Relaxed structures from a DFT study of interstitial H near the interface of amorphous Al2O3 on amorphous In3GaZn2O8

They can include metastable forms and reference structures, such as a clean host or a free molecule. Learned potentials proposed many of the starting structures, and made any amorphous part.

A periodic cell (Al52Ga10HIn30O158Zn20, charge -1), relaxed in r2SCAN:
271
Lattice="11 0 0 0 11 0 0 0 26.1985" pbc="T T T"
O 0.319 10.092 0.208
O 7.547 9.485 0.26
In 8.23 3.506 0.406
O 5.535 7.183 0.627
In 2.544 3.758 0.663
Zn 3.571 0.348 0.753
Zn 6.919 0.259 0.774
O 9.213 5.185 0.971
Ga 5.73 5.29 1.05
In 3.454 7.477 1.095
O 1.309 7.761 1.138
In 9.404 9.13 1.117
O 5.966 3.188 1.162
O 3.856 5.233 1.425
In 0.078 6.047 1.373
O 9.164 2.207 1.693
Zn 0.047 2.303 1.658
O 3.275 9.699 1.738
O 3.315 2.024 1.907
Zn 1.33 9.739 1.992
O 1.023 3.916 2.218
O 5.913 0.106 2.418
O 9.493 7.47 2.397
O 0.884 0.732 2.661
O 6.549 5.661 2.746
Zn 8.492 5.697 2.712
O 8.94 10.493 2.657
In 5.344 2.1 2.818
O 3.964 7.304 3.141
Zn 4.213 5.244 3.43
Ga 2.404 1.484 3.47
Zn 8.926 2.689 3.531
O 0.653 6.485 3.539
In 4.342 9.466 3.546
O 0.342 9.376 3.705
Ga 10.35 10.972 3.759
O 7.189 1.958 3.947
O 9.485 4.488 3.975
Ga 10.295 7.7 4.103
O 4.784 3.564 4.215
In 0.727 4.437 4.247
O 6.213 8.956 4.223
In 7.342 10.708 4.156
O 3.743 0.432 4.264
Zn 2.363 7.143 4.302
In 6.551 6.923 4.58
O 10.089 1.533 4.66
O 1.877 2.612 4.819
O 2.73 5.303 4.804
O 8.646 7.16 5.008
O 3.026 8.755 5.211
O 9.072 10.191 5.524
In 6.385 2.918 5.622
O 6.983 5.007 5.646
Zn 1.257 9.4 5.582
O 10.976 7.982 5.885
Zn 4.508 0.439 6.067
O 6.614 0.499 6.09
In 3.254 3.875 6.146
In 9.08 4.948 6.056
O 0.2 4.809 6.221
O 5.27 6.897 6.224
Zn 1.129 1.705 6.367
In 9.136 1.06 6.546
O 4.609 2.32 6.587
O 8.133 2.979 6.805
O 1.119 10.801 6.83
In 9.087 8.394 6.862
Zn 0.578 6.482 7.063
In 3.95 8.162 7.102
O 10.594 2.248 7.338
Zn 6.005 5.481 7.291
O 9.494 6.373 7.636
O 4.482 10.22 7.58
O 2.212 2.807 7.7
O 2.122 7.331 7.763
O 7.35 8.764 7.939
O 4.315 4.647 8.004
In 6.628 10.771 8.119
Ga 0.709 10.243 8.507
O 8.552 0.639 8.607
In 4.077 2.505 8.676
O 10.282 9.079 8.705
In 7.829 2.831 8.901
O 6.932 4.892 8.939
O 6.027 1.725 8.962
In 0.482 2.917 9.009
Zn 8.762 5.646 9.236
O 4.605 7.914 9.18
O 0.314 0.727 9.614
O 9.6 3.886 9.724
Zn 2.175 7.536 9.659
O 1.969 9.578 9.726
In 6.671 8.115 9.82
In 4.084 10.005 9.773
In 4.81 5.329 9.946
O 3.473 1.002 10
O 6.172 10.136 10.213
Ga 10.162 8.16 10.316
O 8.553 7.218 10.434
O 1.71 3.663 10.462
In 9.424 0.444 10.598
O 0.502 6.97 10.599
O 4.577 3.359 10.695
Zn 1.813 0.384 10.813
Zn 5.943 1.775 10.961
O 7.938 1.977 10.965
O 3.175 6.388 10.961
O 6.016 6.511 11.171
Ga 3.015 2.858 11.624
O 9.913 9.557 11.607
In 1.421 5.387 11.696
In 9.273 3.414 11.82
O 10.477 1.688 12.012
O 3.714 9.531 11.974
Zn 7.778 6.485 12.183
In 4.484 7.485 12.28
O 2.223 1.361 12.399
O 5.326 1.247 12.687
O 7.853 4.635 12.695
O 10.745 4.642 12.673
O 2.804 4.227 12.844
O 6.214 8.576 12.776
Zn 5.498 10.357 12.77
Ga 9.916 8.845 13.362
Ga 0.678 1.396 13.457
O 8.658 7.5 13.566
In 2.406 9.376 13.593
O 0.598 8.161 13.777
H 9.95 0.963 13.962
O 3.375 7.507 14.001
Ga 5.876 2.026 14.236
O 5.601 3.873 14.261
Al 7.437 4.222 14.355
Al 10.978 4.314 14.37
Zn 3.785 4.529 14.378
O 1.19 10.864 14.415
O 7.68 2.436 14.526
In 7.145 8.59 14.64
O 0.702 2.755 14.707
O 6.316 10.534 14.7
O 1.2 5.449 14.857
O 9.279 9.75 14.871
O 9.403 4.502 15.179
Al 0.749 7.101 15.19
In 9.056 1.061 15.417
O 7.194 5.666 15.449
O 3.05 9.462 15.654
O 3.947 5.804 15.897
Al 3.627 7.704 15.87
O 5.567 7.701 15.944
O 5.172 1.601 15.955
O 10.164 7.217 15.997
Al 8.867 5.987 16.062
Al 1.726 10.53 16.148
O 2.876 3.524 16.242
Al 6.05 0.092 16.327
Al 5.654 5.864 16.43
Al 9.682 8.913 16.404
Al 1.121 2.614 16.509
Al 2.187 5.247 16.533
O 1.934 7.149 16.456
O 8.003 8.391 16.713
O 1.97 1.112 16.824
O 7.736 0.369 16.882
O 10.315 2.026 16.854
O 0.232 9.73 16.901
Al 4.405 2.897 16.952
O 0.496 4.268 17.093
O 5.608 4.195 17.259
Al 9.698 3.607 17.424
O 5.426 9.873 17.417
Al 6.415 8.269 17.528
O 8.794 5.185 17.646
O 7.93 2.899 17.839
O 3.907 7.789 17.906
O 6.505 6.41 18.007
Al 7.146 4.469 18.149
O 2.537 10.272 18.232
O 2.446 5.311 18.335
Al 7.819 1.258 18.409
O 4.107 2.032 18.448
Al 4.032 9.443 18.391
Al 0.79 9.637 18.643
Al 2.459 1.125 18.695
O 1.361 2.568 18.783
Al 2.634 6.971 18.836
Al 1.041 4.386 19.029
O 6.368 0.637 19.202
O 10.103 3.503 19.222
O 1.268 8.028 19.163
O 10.076 9.112 19.223
O 6.727 8.572 19.277
O 9.238 0.903 19.4
O 10.974 5.776 19.439
O 0.705 0.216 19.542
Al 10.805 1.868 19.511
Al 7.133 6.842 19.714
O 7.399 4.772 19.903
Al 9.356 5.069 19.932
Al 10.602 7.461 19.895
Al 4.97 1.59 19.98
O 8.849 6.846 20.034
O 4.455 9.417 20.17
Al 6.298 10.032 20.321
Al 9.411 10.358 20.256
O 3.255 0.919 20.418
O 3.352 6.805 20.477
O 1.784 4.32 20.855
O 5.855 6.441 20.902
O 5.818 2.879 20.967
O 7.904 10.229 21.077
O 0.375 1.921 21.259
Al 6.055 4.683 21.33
Al 4.732 7.806 21.269
Al 0.888 0.212 21.445
O 5.48 0.417 21.412
Al 3.717 10.529 21.497
O 9.754 4.686 21.627
Al 2.865 5.53 21.584
O 0.062 7.473 21.617
O 2.013 9.847 21.552
O 10.352 10.41 21.727
O 6.076 8.834 21.982
Al 1.31 3.122 22.061
O 4.28 4.623 22.201
Al 6.425 1.729 22.299
Al 1.626 8.172 22.377
Al 0.028 5.785 22.511
O 3.547 8.259 22.578
O 8.095 2.309 22.671
Al 7.482 9.592 22.667
O 7.11 4.874 22.837
O 1.805 6.317 22.76
O 2.701 2.443 22.997
Al 8.746 4.104 22.962
O 0.569 4.059 23.314
O 3.904 10.921 23.311
O 0.951 0.44 23.429
Al 10.383 10.01 23.426
Al 4.068 3.448 23.517
O 8.907 8.914 23.478
O 6.967 0.106 23.571
O 5.516 2.429 23.686
O 9.766 5.912 23.784
Al 2.583 0.893 23.877
O 0.68 8.822 23.858
O 4.93 6.431 24.119
Al 8.478 1.514 24.241
Al 4.086 7.913 24.205
Al 6.486 5.772 24.25
Al 5.348 10.809 24.345
Al 9.186 7.399 24.436
O 9.765 0.331 24.556
O 9.28 3.364 24.58
O 5.337 9.105 24.816
O 7.489 7.125 24.852
Al 0.015 3.856 24.959
O 3.947 3.409 25.303
O 2.764 8.077 25.338
Al 0.466 0.621 25.351
O 2.29 0.655 25.555
O 7.404 1.797 25.638
Al 5.63 2.611 25.596
O 6.538 4.605 25.581
Al 0.969 8.441 25.624
O 5.136 0.777 25.819
O 10.211 7.793 25.809
Al 6.504 8.233 25.841
O 0.377 2.334 25.863
O 0.987 4.964 25.942

A periodic cell (Al52Ga10HIn30O158Zn20, charge -1), relaxed in r2SCAN:
271
Lattice="11 0 0 0 11 0 0 0 26.1985" pbc="T T T"
O 7.531 9.493 0.237
O 0.333 10.075 0.197
In 8.221 3.516 0.415
In 2.567 3.764 0.637
O 5.565 7.214 0.68
Zn 6.903 0.242 0.782
Zn 3.575 0.345 0.759
Ga 5.744 5.315 1.042
O 5.973 3.165 1.128
O 9.243 5.16 1.05
In 3.464 7.471 1.101
In 9.383 9.111 1.07
O 1.298 7.738 1.157
O 3.869 5.236 1.421
In 0.091 6.03 1.405
Zn 0.054 2.434 1.596
O 9.186 2.236 1.713
O 3.269 9.685 1.741
O 3.302 2.042 1.913
Zn 1.331 9.716 1.941
O 1.05 3.989 2.262
O 5.859 0.114 2.435
O 9.445 7.505 2.423
O 0.872 0.807 2.553
O 8.87 10.511 2.586
Zn 8.467 5.736 2.731
In 5.344 2.128 2.792
O 6.529 5.628 2.772
O 3.936 7.281 3.165
Zn 4.155 5.201 3.417
Ga 10.346 0.104 3.497
Ga 2.348 1.548 3.467
Zn 8.888 2.738 3.533
O 0.583 6.523 3.624
O 0.268 9.454 3.64
In 4.298 9.466 3.564
O 7.177 1.978 3.94
O 9.458 4.511 4.03
Ga 10.209 7.751 4.128
In 7.284 10.708 4.15
O 4.728 3.531 4.212
O 6.166 8.932 4.218
O 3.551 0.376 4.28
In 0.669 4.449 4.314
Zn 2.325 7.136 4.299
O 10.063 1.508 4.604
In 6.441 6.899 4.586
O 2.684 5.302 4.825
O 1.791 2.591 4.884
O 8.559 7.143 5.033
O 2.977 8.721 5.239
Zn 1.211 9.502 5.377
In 6.34 2.88 5.637
O 8.852 10.17 5.592
O 6.873 5 5.691
O 10.87 8.117 5.908
Zn 4.323 0.51 6.049
O 6.356 0.5 5.984
In 8.986 5.005 6.073
In 3.181 3.901 6.186
O 0.141 4.858 6.311
O 5.201 6.951 6.297
In 9.199 1.055 6.476
Zn 1.214 1.605 6.526
O 4.538 2.383 6.623
O 8.169 2.961 6.749
In 8.896 8.427 6.876
O 1.237 10.672 6.862
Zn 0.418 6.588 7.067
In 3.922 8.271 7.147
Zn 5.903 5.491 7.336
O 10.658 1.972 7.541
O 4.319 10.315 7.615
O 2.154 2.869 7.734
O 9.396 6.441 7.66
O 1.823 7.774 7.881
In 6.45 10.778 8.008
O 4.21 4.735 8.088
O 7.204 8.765 8.06
Ga 0.979 9.491 8.22
O 8.386 0.563 8.372
In 4.026 2.57 8.718
O 10.218 9.173 8.777
O 5.984 1.744 8.914
In 7.824 2.785 8.86
O 6.876 4.826 8.923
In 0.435 3.052 9.101
Zn 8.674 5.615 9.26
O 4.399 8.063 9.278
O 9.501 3.87 9.698
Zn 2.329 7.506 9.829
O 1.828 9.679 9.858
In 3.964 10.132 9.877
O 3.273 1.096 9.994
In 6.613 8.237 10.027
In 9.333 0.082 10.136
In 4.875 5.215 10.064
O 6.077 10.289 10.196
Ga 10.213 8.067 10.333
O 10.886 1.389 10.399
O 1.891 3.765 10.409
O 8.557 7.226 10.399
O 0.574 6.906 10.616
Zn 1.525 0.472 10.701
O 4.673 3.261 10.734
Zn 6.007 1.621 10.934
O 8.008 1.665 10.863
O 3.248 6.313 11.072
O 6.075 6.484 11.177
O 9.951 9.553 11.486
Ga 3.054 2.789 11.604
In 9.335 2.909 11.836
In 1.46 5.32 11.878
O 3.75 9.543 12.023
Zn 7.97 6.356 12.122
O 2.155 1.333 12.342
In 4.539 7.489 12.298
O 10.945 3.928 12.469
O 8.081 4.512 12.565
O 6.298 8.64 12.561
O 5.328 1.294 12.717
Zn 5.511 10.397 12.799
O 2.955 4.114 12.898
O 10.086 1.39 13.3
Ga 9.987 8.995 13.266
O 8.757 7.622 13.383
Ga 0.906 1.469 13.65
O 0.666 8.371 13.735
In 2.49 9.442 13.661
O 0.867 5.684 13.986
O 3.462 7.473 14.011
Ga 5.897 2.128 14.244
O 5.767 3.979 14.171
Al 0 4.199 14.202
Al 7.614 4.247 14.247
O 7.723 2.429 14.449
Zn 3.953 4.587 14.358
In 7.177 8.497 14.504
O 6.312 10.42 14.642
O 1.332 10.931 14.562
O 1.002 2.887 14.811
O 9.381 9.91 14.769
Al 0.764 7.081 14.962
O 9.463 4.465 15.081
O 7.387 5.908 15.131
In 9.174 1.084 15.176
O 3.029 9.342 15.723
O 10.211 7.261 15.842
Al 3.663 7.605 15.875
O 5.607 7.725 15.859
O 5.26 1.585 15.975
O 4.152 5.689 15.976
Al 8.982 5.985 15.979
O 1.977 6.801 16.183
Al 6.154 0.048 16.254
Al 5.923 5.943 16.252
Al 9.707 8.956 16.272
Al 1.774 10.483 16.274
O 3.032 3.436 16.514
Al 1.209 2.619 16.615
H 6.332 4.374 16.578
O 8.037 8.446 16.593
O 7.864 0.336 16.698
O 10.364 2.069 16.681
Al 2.431 5.129 16.747
O 1.989 1.079 16.908
O 0.214 9.697 16.888
O 0.633 4.338 17.03
Al 4.378 2.539 17.247
Al 9.715 3.623 17.328
O 5.455 9.87 17.356
O 8.799 5.19 17.532
Al 6.472 8.304 17.465
O 8.047 2.869 17.686
O 3.823 7.788 17.842
O 6.472 6.444 17.921
Al 7.027 4.27 18.114
Al 7.993 1.22 18.212
O 2.449 10.156 18.22
Al 4.028 9.467 18.307
O 5.512 3.296 18.433
O 2.5 5.328 18.485
O 4.028 1.4 18.588
Al 0.715 9.576 18.631
Al 2.308 0.985 18.836
O 1.349 2.576 18.766
Al 2.652 7.005 18.921
O 6.586 0.644 19.071
O 10.115 3.522 19.133
Al 1.03 4.397 19.068
O 1.21 7.961 19.1
O 6.744 8.591 19.219
O 9.284 0.915 19.34
O 10.051 9.103 19.255
O 0.645 0.207 19.441
O 10.953 5.762 19.438
Al 10.782 1.903 19.536
Al 7.127 6.827 19.629
Al 5.407 1.876 19.687
O 7.422 4.801 19.818
Al 9.321 5.069 19.876
Al 10.569 7.445 19.897
O 8.834 6.851 19.992
O 4.437 9.463 20.094
Al 6.304 10.099 20.229
Al 9.437 10.399 20.253
O 3.36 6.836 20.52
O 2.679 0.899 20.732
O 1.781 4.306 20.871
O 5.878 6.47 20.872
O 5.995 2.927 21.043
O 7.904 10.301 21.042
O 5.387 0.546 21.183
Al 1.038 0.215 21.334
O 0.284 1.923 21.26
Al 6.11 4.718 21.314
Al 4.746 7.844 21.262
Al 3.686 10.603 21.414
O 2.007 9.691 21.525
O 9.722 4.678 21.582
Al 2.881 5.516 21.593
O 0.059 7.426 21.609
O 10.432 10.448 21.677
O 6.065 8.906 21.921
Al 1.309 3.069 22.045
O 4.313 4.63 22.19
Al 6.426 1.697 22.31
Al 1.634 8.122 22.37
Al 0.02 5.75 22.469
O 3.583 8.172 22.615
Al 7.493 9.621 22.607
O 8.113 2.308 22.71
O 7.136 4.904 22.845
O 1.8 6.273 22.767
Al 8.758 4.102 22.946
O 2.689 2.495 23.072
O 3.926 10.927 23.244
O 0.522 4.028 23.275
O 0.982 0.408 23.441
O 8.931 8.964 23.427
Al 10.451 10.058 23.367
O 6.878 0.105 23.476
Al 4.093 3.472 23.523
O 5.522 2.43 23.698
Al 2.61 0.892 23.844
O 9.768 5.912 23.759
O 0.669 8.789 23.854
O 4.936 6.364 24.237
Al 4.079 7.843 24.23
Al 8.561 1.583 24.272
Al 6.529 5.781 24.263
Al 5.324 10.76 24.313
Al 9.211 7.434 24.367
O 9.795 0.346 24.553
O 9.291 3.38 24.611
O 7.508 7.172 24.81
O 5.307 9.071 24.816
Al 0.037 3.858 24.933
Al 0.508 0.61 25.331
O 3.994 3.421 25.321
O 2.753 8.031 25.359
O 2.333 0.643 25.537
O 7.423 1.776 25.639
Al 5.632 2.541 25.58
O 6.632 4.675 25.639
Al 0.957 8.409 25.608
O 5.146 0.73 25.808
O 0.419 2.336 25.841
O 10.198 7.776 25.799
Al 6.5 8.231 25.823
O 0.995 4.952 25.947

A periodic cell (Al52Ga10HIn30O158Zn20, net moment 1 μB), relaxed in r2SCAN:
271
Lattice="11 0 0 0 11 0 0 0 26.1985" pbc="T T T"
O 7.541 9.493 0.242
O 0.329 10.088 0.202
In 8.224 3.539 0.395
In 2.545 3.779 0.639
O 5.531 7.183 0.613
Zn 6.933 0.269 0.774
Zn 3.579 0.358 0.762
O 9.21 5.217 0.969
Ga 5.724 5.293 1.043
O 5.964 3.21 1.145
In 3.46 7.485 1.102
O 1.312 7.761 1.147
In 9.402 9.137 1.083
O 3.848 5.248 1.416
In 0.082 6.052 1.393
Zn 0.048 2.392 1.625
O 9.174 2.248 1.677
O 3.273 9.7 1.733
O 3.301 2.06 1.885
Zn 1.334 9.725 1.983
O 1.023 3.985 2.23
O 5.885 0.137 2.4
O 9.48 7.511 2.401
O 0.878 0.781 2.578
O 8.911 10.533 2.589
O 6.532 5.665 2.74
Zn 8.468 5.756 2.693
In 5.335 2.128 2.79
O 3.944 7.306 3.164
Ga 2.367 1.542 3.439
Zn 4.156 5.241 3.417
Zn 8.9 2.756 3.5
Ga 10.359 0.056 3.6
O 0.621 6.536 3.583
In 4.298 9.483 3.563
O 0.315 9.439 3.701
O 7.188 1.998 3.92
O 9.46 4.54 3.969
Ga 10.258 7.756 4.109
In 7.301 10.721 4.103
O 3.644 0.439 4.239
O 4.735 3.564 4.193
O 6.184 8.958 4.167
In 0.687 4.477 4.272
Zn 2.338 7.172 4.321
O 10.102 1.561 4.585
In 6.467 6.937 4.563
O 1.838 2.641 4.818
O 2.7 5.331 4.825
O 8.593 7.172 5.002
O 2.977 8.787 5.233
O 8.946 10.208 5.512
In 6.339 2.949 5.582
O 6.9 5.049 5.646
Zn 1.204 9.456 5.583
O 10.899 8.061 5.913
Zn 4.383 0.506 6.026
O 6.436 0.51 5.971
In 9.015 5.04 6.027
In 3.212 3.909 6.167
O 0.137 4.851 6.251
O 5.265 7.005 6.293
In 9.119 1.113 6.406
Zn 1.117 1.715 6.361
O 4.577 2.374 6.6
O 8.124 3.019 6.721
In 8.973 8.431 6.82
O 1.096 10.819 6.888
Zn 0.519 6.538 7.071
In 3.882 8.226 7.141
Zn 5.952 5.527 7.3
O 10.571 2.182 7.362
O 4.363 10.319 7.607
O 2.185 2.812 7.705
O 9.439 6.451 7.655
O 2.048 7.404 7.802
O 4.279 4.686 8.039
O 7.29 8.815 7.971
In 6.497 10.797 7.975
O 8.407 0.669 8.366
Ga 0.669 10.311 8.563
In 4.064 2.537 8.683
In 7.841 2.838 8.812
O 6.929 4.878 8.925
O 10.14 9.265 8.905
O 6.022 1.75 8.956
In 0.454 2.927 9
Zn 8.726 5.677 9.246
O 4.53 8.06 9.265
O 9.563 3.88 9.734
Zn 2.226 7.523 9.697
O 0.159 0.778 9.771
O 1.915 9.616 9.77
In 4.054 10.109 9.813
In 6.643 8.196 9.864
In 4.885 5.271 9.983
O 3.367 1.102 10.091
In 9.167 0.038 10.184
O 6.192 10.26 10.219
O 1.741 3.595 10.449
Ga 10.209 8.126 10.41
O 8.564 7.248 10.47
O 4.663 3.327 10.708
O 0.546 6.934 10.668
Zn 1.71 0.293 10.871
Zn 6.046 1.678 10.928
O 8.121 1.769 10.951
O 3.206 6.323 10.97
O 6.041 6.537 11.157
Ga 3.082 2.747 11.55
In 1.469 5.281 11.699
O 9.959 9.575 11.684
In 9.214 3.325 11.802
O 3.695 9.568 12.006
Zn 7.794 6.512 12.188
In 4.473 7.507 12.227
O 2.137 1.336 12.386
O 10.832 4.298 12.63
O 5.345 1.271 12.669
O 7.884 4.644 12.663
O 6.216 8.597 12.723
H 9.884 0.554 12.762
O 2.84 4.086 12.845
Zn 5.497 10.376 12.764
O 10.115 1.368 13.235
Ga 9.935 8.858 13.41
O 8.65 7.551 13.619
Ga 0.984 1.385 13.743
In 2.431 9.325 13.651
O 0.608 8.161 13.812
O 3.423 7.467 13.992
Ga 5.907 2.023 14.232
O 5.674 3.868 14.264
Al 7.504 4.227 14.34
Zn 3.86 4.555 14.31
Al 0.001 4.25 14.371
O 7.745 2.405 14.465
In 7.064 8.557 14.624
O 1.263 10.807 14.57
O 6.339 10.537 14.683
O 1.185 5.437 14.804
O 0.772 2.758 14.856
O 9.426 9.948 14.873
O 9.403 4.52 15.088
Al 0.744 7.076 15.202
In 9.093 1.065 15.347
O 7.22 5.676 15.426
O 3.125 9.408 15.685
O 5.207 1.601 15.949
O 3.982 5.765 15.877
Al 3.657 7.656 15.878
Al 8.896 5.977 16.035
O 10.154 7.251 15.988
O 5.584 7.677 15.951
Al 6.08 0.085 16.325
O 2.894 3.511 16.307
Al 1.831 10.459 16.293
Al 5.691 5.844 16.43
O 1.955 7.103 16.437
Al 9.709 8.973 16.396
Al 2.218 5.223 16.532
O 8.013 8.486 16.648
Al 1.181 2.614 16.655
O 10.304 2.003 16.803
O 7.764 0.38 16.851
O 2.024 1.09 16.862
Al 4.435 2.886 16.972
O 0.269 9.7 16.952
O 0.485 4.274 17.107
O 5.642 4.188 17.265
O 5.45 9.856 17.404
Al 9.708 3.574 17.453
Al 6.465 8.273 17.521
O 8.816 5.155 17.602
O 7.955 2.88 17.848
O 3.925 7.749 17.904
O 6.561 6.415 17.988
Al 7.179 4.454 18.151
O 2.559 10.22 18.21
O 2.455 5.301 18.338
Al 7.847 1.232 18.399
Al 4.069 9.404 18.388
O 4.135 2.014 18.461
Al 2.485 1.099 18.724
O 1.361 2.559 18.734
Al 0.799 9.61 18.694
Al 2.658 6.951 18.858
Al 1.051 4.391 19.045
O 6.398 0.613 19.194
O 10.118 3.479 19.236
O 1.285 7.997 19.18
O 6.766 8.569 19.267
O 10.097 9.101 19.264
O 9.27 0.875 19.391
O 0.76 0.217 19.543
Al 10.823 1.848 19.537
O 10.976 5.759 19.453
Al 7.153 6.835 19.713
O 7.429 4.758 19.897
Al 10.612 7.443 19.915
Al 5.003 1.567 19.987
Al 9.368 5.053 19.961
O 8.864 6.83 20.039
O 4.476 9.393 20.163
Al 6.316 10.015 20.328
Al 9.415 10.345 20.281
O 3.278 0.893 20.418
O 3.375 6.788 20.488
O 1.804 4.302 20.847
O 5.872 6.423 20.885
O 5.849 2.858 20.967
O 7.913 10.23 21.095
O 0.405 1.917 21.258
Al 6.069 4.665 21.327
Al 4.753 7.783 21.283
O 5.497 0.396 21.407
Al 0.912 0.207 21.471
O 2.019 9.829 21.538
Al 3.732 10.496 21.506
O 9.772 4.67 21.643
Al 2.882 5.514 21.588
O 0.069 7.46 21.633
O 10.368 10.418 21.737
O 6.1 8.812 21.974
Al 1.33 3.119 22.07
O 4.3 4.606 22.187
Al 6.447 1.704 22.309
Al 1.637 8.166 22.381
Al 0.044 5.779 22.529
O 3.562 8.274 22.573
O 8.114 2.301 22.677
Al 7.488 9.585 22.683
O 7.123 4.87 22.829
O 1.827 6.311 22.758
O 2.72 2.439 22.993
Al 8.751 4.094 22.968
O 0.592 4.064 23.314
O 3.915 10.919 23.308
O 0.974 0.441 23.421
Al 10.393 10.008 23.436
Al 4.088 3.441 23.509
O 8.921 8.913 23.483
O 6.967 0.101 23.571
O 5.531 2.421 23.682
O 9.778 5.901 23.796
Al 2.602 0.895 23.881
O 0.694 8.822 23.857
O 4.939 6.436 24.079
Al 6.492 5.779 24.235
Al 4.089 7.912 24.204
Al 8.504 1.527 24.257
Al 9.193 7.392 24.437
Al 5.353 10.81 24.353
O 9.786 0.336 24.562
O 9.294 3.364 24.582
O 7.493 7.131 24.842
O 5.337 9.104 24.81
Al 0.023 3.873 24.954
O 3.96 3.419 25.291
O 2.768 8.064 25.338
Al 0.485 0.626 25.362
O 2.303 0.65 25.556
O 7.414 1.806 25.64
Al 5.638 2.612 25.587
O 6.544 4.617 25.567
Al 0.978 8.434 25.623
O 5.139 0.786 25.819
O 0.406 2.35 25.847
O 10.22 7.791 25.804
Al 6.504 8.235 25.834
O 0.987 4.981 25.94
